Relaxed structures from a DFT study of the gas-phase silylation MoF5 + SiH4 → Mo(SiH3)F4 + HF

They can include metastable forms and fragments. Learned potentials proposed many of the starting structures.

The products' complex (5 F, 4 H, 1 Mo and 1 Si atoms, doublet), relaxed in ωB97X-D3(BJ):
11
pbc="F F F"
Mo -0.117 -0.323 0.551
F -0.055 1.591 0.453
F -0.57 0.996 2.943
F -1.916 -0.25 0.66
F 1.497 -0.33 1.356
F -0.171 -2.193 0.586
Si 0.377 -0.329 -1.908
H 0.444 -1.709 -2.437
H -0.726 0.445 -2.529
H 1.675 0.376 -2.045
H -0.439 1.728 2.369
